Relaxed structures: F-43m CdTe(110) on Pm-3m SrTiO3(110)

2 cells of CdTe(110) on 3 of SrTiO3(110), with [001] along [1-11]; the film is strained by +3.5% and +3.5% in the plane and −2.9% along its normal. The learned potential PET-MAD placed the film on the substrate, for up to three pairs of terminations. DFT then relaxed up to 6 Å on each side of the interface, with the rest of the substrate held and the rest of the film rigid, and the same atoms of each slab alone.

The strained slab of F-43m CdTe(110) alone (20 Cd and 20 Te atoms), relaxed in r2SCAN+rVV10:
40
Lattice="3.902 5.5182 0 -7.804 5.5182 0 0 0 33.6" pbc="T T F"
Te -2.59 2.839 6.589
Te -6.492 5.603 6.586
Cd 2.543 5.958 7.347
Cd -1.359 8.723 7.343
Cd -1.656 4.164 8.893
Cd -5.557 6.922 8.893
Te 1.222 4.098 8.97
Te -2.678 6.86 8.967
Te -2.666 2.749 11.193
Te -6.568 5.508 11.193
Cd 2.254 5.566 11.193
Cd -1.648 8.325 11.193
Te 1.236 4.128 13.434
Cd -1.648 4.186 13.435
Cd -5.55 6.945 13.435
Te -2.666 6.888 13.434
Te -2.666 2.749 15.676
Te -6.568 5.508 15.676
Cd 2.254 5.566 15.676
Cd -1.648 8.325 15.676
Te 1.236 4.128 17.918
Cd -1.648 4.186 17.918
Cd -5.55 6.945 17.918
Te -2.666 6.888 17.918
Te -2.666 2.749 20.159
Te -6.568 5.508 20.159
Cd 2.254 5.566 20.159
Cd -1.648 8.325 20.159
Te 1.236 4.128 22.401
Cd -1.648 4.186 22.401
Cd -5.55 6.945 22.401
Te -2.666 6.888 22.401
Te -2.678 2.721 24.631
Te -6.58 5.48 24.631
Cd 2.246 5.543 24.704
Cd -1.656 8.302 24.704
Cd -1.353 4.582 26.257
Cd -5.255 7.341 26.257
Te 1.319 4.226 27.014
Te -2.583 6.986 27.014
